Relaxed structures: Ge/GaAs0.0625P0.8125Sb0.125 on GaAs(110)

Each layer is strained to the substrate's lattice, and an alloy is one quasirandom cell.

Bulk GaAs0.0625P0.8125Sb0.125, strained in its (110) plane (1 As, 16 Ga, 13 P and 2 Sb atoms), relaxed in r2SCAN+rVV10:
32
Lattice="7.9917 0 0 0 11.302 0 0 0 7.7453" pbc="T T T"
P 2.031 4.209 0.926
P 5.968 4.223 0.94
Ga 0.003 5.52 0.856
P 2.03 9.919 0.942
P 5.967 9.928 0.939
Ga 7.974 11.229 0.928
Ga 4.02 11.29 0.942
Ga 4.005 5.654 0.951
Ga 2.046 2.737 2.774
P 4.018 1.386 2.881
As 7.973 1.392 2.885
Ga 5.948 2.848 2.899
P 4.027 7.122 2.879
Sb 7.977 7.109 2.889
Ga 2.128 8.575 2.908
Ga 5.878 8.611 2.885
Ga 4.113 5.772 4.847
Ga 3.998 0.017 4.864
Sb 2.016 4.24 4.858
P 5.945 4.228 4.871
P 2.03 9.923 4.871
P 5.968 9.925 4.871
Ga 0.003 11.259 4.884
Ga 7.839 5.637 4.98
P 4.014 1.387 6.797
P 7.971 1.383 6.799
Ga 5.962 2.785 6.784
P 4.02 7.112 6.797
P 7.966 7.096 6.814
Ga 2.01 8.459 6.779
Ga 5.983 8.488 6.803
Ga 2.017 2.669 6.883

A superlattice of the two layers (2 As, 32 Ga, 64 Ge, 26 P and 4 Sb atoms), relaxed in r2SCAN:
128
Lattice="7.9917 0 0 0 11.302 0 0 0 31.478" pbc="T T T"
Ge 5.999 4.273 0.936
Ge 1.99 9.908 0.938
Ge 4.005 0.015 1.013
Ge 7.98 0.036 1.005
Ge 1.99 4.26 0.98
Ge 3.995 5.697 0.958
Ge 7.989 5.712 1.004
Ge 5.999 9.911 0.982
Ge 0.005 1.518 2.971
Ge 3.991 1.513 2.97
Ge 2 2.944 3.03
Ge 5.992 2.933 2.987
Ge 0.005 7.15 2.99
Ge 3.991 7.147 2.957
Ge 1.997 8.574 2.989
Ge 5.995 8.558 3.006
Ge 0 0.088 4.97
Ge 3.999 0.089 4.972
Ge 2.001 4.323 5.031
Ge 5.994 4.322 4.999
Ge 0.003 5.733 4.986
Ge 3.996 5.737 4.973
Ge 2.001 9.975 4.995
Ge 5.994 9.971 5
Ge 0.002 1.494 6.979
Ge 4 1.493 6.98
Ge 2.002 2.905 7.013
Ge 5.995 2.909 7
Ge 0.002 7.149 6.979
Ge 4 7.149 6.979
Ge 2.001 8.564 6.999
Ge 5.997 8.565 7.003
Ge 0.002 0.084 8.981
Ge 4.001 0.085 8.982
Ge 2.003 4.319 9.004
Ge 5.996 4.319 9.005
Ge 0.004 5.733 8.971
Ge 3.999 5.737 8.983
Ge 2.003 9.974 9.006
Ge 5.996 9.974 9.005
Ge 0.003 1.494 10.98
Ge 4.001 1.49 10.985
Ge 2.003 2.908 11.001
Ge 5.997 2.911 11.016
Ge 4.001 7.15 10.985
Ge 0.003 7.152 10.956
Ge 2.001 8.563 11.013
Ge 5.999 8.563 11.007
Ge 0.002 0.102 12.988
Ge 4.002 0.081 12.984
Ge 1.996 4.342 12.985
Ge 6.003 4.339 13.02
Ge 0.004 5.768 12.952
Ge 3.998 5.753 12.991
Ge 1.995 9.974 13.03
Ge 6.004 9.97 13.02
Ge 2.012 2.871 14.942
Ge 0.009 1.444 15.029
Ge 3.993 1.448 15
Ge 5.985 2.862 14.995
Ge 0.008 7.071 15.013
Ge 3.995 7.088 15.041
Ge 2.005 8.52 15.028
Ge 5.994 8.505 15.006
Ga 0.004 5.439 16.831
P 2.035 4.15 16.913
P 5.961 9.886 16.924
Ga 7.985 11.185 16.913
Ga 4.006 11.268 16.926
P 5.966 4.165 16.972
Ga 4.003 5.598 16.976
P 2.033 9.875 16.978
Ga 2.047 2.623 18.731
P 4.021 1.294 18.903
As 7.968 1.3 18.898
Ga 5.946 2.749 18.902
P 4.032 7.045 18.907
Sb 7.971 7.032 18.87
Ga 2.13 8.484 18.913
Ga 5.873 8.535 18.865
Sb 2.012 4.163 20.807
P 5.945 4.151 20.86
Ga 4.114 5.693 20.858
P 2.026 9.843 20.865
P 5.967 9.845 20.857
Ga 0 11.178 20.89
Ga 3.996 11.234 20.876
Ga 7.835 5.564 20.97
P 4.009 1.314 22.797
P 7.968 1.308 22.798
Ga 5.961 2.708 22.771
P 4.018 7.035 22.8
P 7.966 7.017 22.813
Ga 2.008 8.38 22.766
Ga 5.983 8.408 22.786
Ga 2.012 2.6 22.852
P 2.026 4.134 24.649
Ga 0 5.448 24.606
P 5.966 4.149 24.663
Ga 4.002 5.574 24.689
P 2.024 9.841 24.665
P 5.966 9.851 24.662
Ga 4.013 11.212 24.683
Ga 7.972 11.154 24.67
Ga 2.045 2.663 26.501
P 4.014 1.312 26.619
As 7.971 1.317 26.627
Ga 5.945 2.768 26.61
P 4.023 7.04 26.613
Ga 2.129 8.494 26.62
Ga 5.874 8.526 26.599
Sb 7.976 7.024 26.66
Sb 2.02 4.145 28.605
P 5.937 4.136 28.573
Ga 4.113 5.678 28.575
P 2.033 9.845 28.564
P 5.959 9.847 28.568
Ga 0 11.158 28.611
Ga 3.995 11.238 28.6
Ga 7.834 5.525 28.75
P 4.011 1.326 30.538
P 7.966 1.321 30.507
Ga 5.973 2.736 30.508
P 4.022 7.068 30.492
P 7.961 7.054 30.538
Ga 2.002 8.407 30.474
Ga 5.987 8.451 30.515
Ga 2.002 2.605 30.666
